Relaxed structures: C2/c GdNbO4(110) on I4/mmm Ca4P2O(001)

2 cells of GdNbO4(110) on 3 of Ca4P2O(001), with [1-10] along [1-10]; the film is strained by +0.9% and −4.1% in the plane and +1.7% along its normal. The learned potential PET-MAD placed the film on the substrate, for up to three pairs of terminations. DFT then relaxed up to 6 Å on each side of the interface, with the rest of the substrate held and the rest of the film rigid, and the same atoms of each slab alone.

The interface (36 Ca, 16 Gd, 16 Nb, 73 O and 18 P atoms), relaxed in r2SCAN+rVV10:
159
Lattice="4.4829 4.4829 0 -8.9659 4.4829 0 0 0 53.76" pbc="T T F"
Ca 0.002 0.005 6.61
Ca -4.48 4.488 6.61
Ca 0.002 4.488 6.61
P -2.247 2.239 7.059
P 2.236 2.239 7.059
P -2.247 6.722 7.059
Ca -0.003 2.241 9.123
Ca -6.727 4.482 9.12
O -4.484 4.481 9.079
Ca -2.244 4.482 9.12
O -0.001 4.481 9.079
Ca 2.239 4.482 9.12
O 4.482 4.481 9.079
Ca -4.486 6.724 9.123
Ca -0.003 6.724 9.123
P -2.241 2.241 11.18
P 2.242 2.242 11.18
P -2.242 6.724 11.18
Ca 0 0 11.739
Ca -4.483 4.483 11.739
Ca 0 4.483 11.739
Ca -2.241 2.241 14.043
Ca 2.242 2.242 14.043
Ca -2.242 6.724 14.043
P 0 0 14.602
P -4.483 4.483 14.602
P 0 4.483 14.602
Ca -4.483 2.241 16.643
O -2.241 2.241 16.643
Ca 0 2.241 16.643
O 2.242 2.242 16.643
Ca -6.724 4.483 16.643
Ca -2.241 4.483 16.643
Ca 2.241 4.483 16.643
Ca -4.483 6.724 16.643
O -2.242 6.724 16.643
P 0 0 18.684
P -4.483 4.483 18.684
P 0 4.483 18.684
Ca -2.241 2.241 19.243
Ca 2.242 2.242 19.243
Ca -2.242 6.724 19.243
Ca 0 0 21.547
Ca -4.483 4.483 21.547
Ca 0 4.483 21.547
P -2.241 2.241 22.106
P 2.242 2.242 22.106
P -2.242 6.724 22.106
O -4.453 8.941 23.86
Ca -2.278 4.444 24.022
Ca -0.008 2.182 24.12
Ca -6.733 4.511 24.114
O -0.042 4.462 24.107
Ca 0 6.706 24.103
Ca 2.271 4.521 24.162
O -4.5 4.498 24.326
Ca -4.502 6.781 24.374
P -2.304 2.204 26.065
P 2.146 2.538 26.218
P -2.163 6.7 26.352
Ca -0.169 4.253 26.495
Ca -4.165 4.098 26.837
Ca -7.451 4.822 27.705
O -0.973 3.883 28.684
O -5.554 5.806 28.78
Gd 2.729 3.715 28.854
O -0.087 0.81 29.149
Gd -1.655 6.121 29.05
O -4.462 3.166 29.257
O -2.475 1.331 29.68
O -6.975 3.667 29.734
Nb -0.656 2.51 29.876
Nb -5.017 4.737 30.176
O 1.113 3.043 30.273
O -3.317 5.487 30.412
O -5.222 7.668 30.858
O -0.662 5.491 30.976
Nb -3.476 1.755 31.222
Nb -3.587 8.43 31.282
O -1.572 2.895 31.553
O -6.093 5.1 31.749
O -4.091 3.421 32.01
O 0.356 1.099 32.057
Gd 2.049 2.691 32.417
O 1.706 5.042 32.448
Gd -2.366 4.94 32.465
O -2.819 7.264 32.488
Gd -5.622 3.751 33.747
O -5.209 8.094 33.726
Gd -1.136 1.488 33.76
O -0.708 5.883 33.761
O 0.579 3.052 34.2
O -3.904 5.294 34.2
O -1.933 3.588 34.517
O -6.416 5.83 34.517
Nb 0.007 4.715 34.999
Nb -4.476 6.957 34.999
O 1.675 5.458 35.273
O -2.808 7.699 35.273
O -0.196 0.993 35.8
O -4.678 3.234 35.8
Nb 1.478 1.73 36.072
Nb -3.005 3.971 36.072
O -1.062 5.098 36.555
O -5.545 7.34 36.555
O 0.908 3.392 36.874
O -3.575 5.634 36.874
O -2.224 2.816 37.3
Gd 2.638 4.951 37.322
O -6.707 5.058 37.3
Gd -1.845 7.193 37.322
O -0.211 1.402 38.633
O -4.694 3.644 38.633
Gd -0.594 3.75 38.612
Gd -5.077 5.992 38.612
O 1.14 5.308 39.063
O -3.342 7.549 39.063
O 3.111 3.602 39.38
O -1.372 5.844 39.38
Nb -3.915 2.488 39.862
Nb -8.398 4.729 39.862
O -2.247 3.231 40.136
O -6.729 5.472 40.136
O 0.366 3.248 40.662
O -4.117 5.49 40.662
Nb 2.039 3.985 40.934
Nb -2.444 6.227 40.934
O -0.501 0.629 41.418
O -4.984 2.871 41.418
O 1.469 5.648 41.737
O -3.014 7.889 41.737
Gd -1.308 2.727 42.152
O 2.809 2.831 42.151
Gd -5.791 4.968 42.152
O -1.674 5.072 42.151
Gd -0.021 6.006 43.44
Gd -4.504 8.247 43.44
O 0.328 3.644 43.458
O -4.155 5.886 43.458
O -2.865 3.096 43.775
O -7.348 5.337 43.775
O -0.852 1.326 44.321
O -5.335 3.567 44.321
Nb 1.046 2.44 44.658
Nb -3.437 4.681 44.658
O 2.745 3.215 44.904
O -1.738 5.457 44.904
O 0.911 5.558 45.543
O -3.572 7.8 45.543
Nb -1.819 1.675 45.977
Nb -6.302 3.917 45.977
O 0.049 2.861 46.23
O -4.434 5.102 46.23
O -2.393 3.367 46.627
O -6.876 5.609 46.627
Gd -0.817 4.927 46.718
Gd -5.3 7.168 46.718
O 3.076 4.864 47.219
O -1.407 7.105 47.219

The strained slab of C2/c GdNbO4(110) alone (16 Gd, 16 Nb and 64 O atoms), relaxed in r2SCAN+rVV10:
96
Lattice="4.4829 4.4829 0 -8.9659 4.4829 0 0 0 32" pbc="T T F"
O -1.036 3.72 6.692
O -5.519 5.961 6.692
Gd 2.852 3.688 7.152
Gd -1.631 5.929 7.153
O -0.033 0.775 7.315
O -4.516 3.016 7.316
O -2.485 1.3 7.694
O -6.968 3.542 7.694
Nb -0.623 2.459 7.962
Nb -5.106 4.701 7.962
O 1.123 3.091 8.383
O -3.36 5.332 8.383
O -0.706 5.413 9
O -5.189 7.655 9
Nb 0.993 6.195 9.258
Nb -3.49 8.436 9.258
O -1.595 2.816 9.624
O -6.078 5.057 9.624
O 0.403 1.056 10.13
O -4.08 3.298 10.13
Gd 2.062 2.631 10.497
Gd -2.421 4.872 10.497
O 1.681 4.986 10.475
O -2.801 7.227 10.475
Gd -1.145 1.431 11.791
Gd -5.628 3.672 11.791
O -0.747 5.804 11.804
O -5.229 8.045 11.804
O 0.569 2.988 12.241
O -3.914 5.229 12.241
O -1.943 3.524 12.557
O -6.426 5.765 12.557
Nb -0.004 4.651 13.04
Nb -4.487 6.892 13.04
O 1.665 5.393 13.314
O -2.818 7.635 13.314
O -0.206 0.928 13.84
O -4.689 3.17 13.84
Nb 1.468 1.665 14.112
Nb -3.015 3.907 14.112
O -1.072 5.034 14.596
O -5.555 7.275 14.596
O 0.898 3.328 14.915
O -3.585 5.569 14.915
O -2.234 2.751 15.341
O -6.717 4.993 15.341
Gd 2.628 4.886 15.362
Gd -1.855 7.128 15.362
O -0.221 1.338 16.674
O -4.704 3.579 16.674
Gd -0.605 3.686 16.653
Gd -5.087 5.927 16.653
O 1.13 5.243 17.104
O -3.353 7.485 17.104
O 3.101 3.538 17.42
O -1.382 5.779 17.42
Nb -3.925 2.423 17.903
Nb -8.408 4.665 17.903
O -2.257 3.166 18.177
O -6.74 5.407 18.177
O 0.356 3.184 18.703
O -4.127 5.425 18.703
Nb 2.029 3.921 18.975
Nb -2.454 6.162 18.975
O -0.511 0.565 19.459
O -4.994 2.806 19.459
O 1.459 5.583 19.777
O -3.024 7.825 19.777
Gd -1.318 2.662 20.193
Gd -5.801 4.904 20.193
O -1.684 5.008 20.192
O -6.167 7.249 20.192
O 0.318 3.58 21.499
O -4.165 5.821 21.499
Gd -0.031 5.941 21.481
Gd -4.514 8.183 21.481
O -2.875 3.031 21.815
O -7.358 5.273 21.815
O -0.862 1.261 22.361
O -5.345 3.503 22.361
Nb 1.036 2.375 22.699
Nb -3.447 4.616 22.699
O 2.735 3.151 22.945
O -1.748 5.392 22.945
O 0.901 5.494 23.584
O -3.582 7.735 23.584
Nb -1.829 1.611 24.018
Nb -6.312 3.852 24.018
O 0.039 2.796 24.271
O -4.444 5.038 24.271
O -2.403 3.303 24.668
O -6.886 5.544 24.668
Gd -0.827 4.862 24.759
Gd -5.31 7.104 24.759
O 3.066 4.799 25.26
O -1.417 7.041 25.26
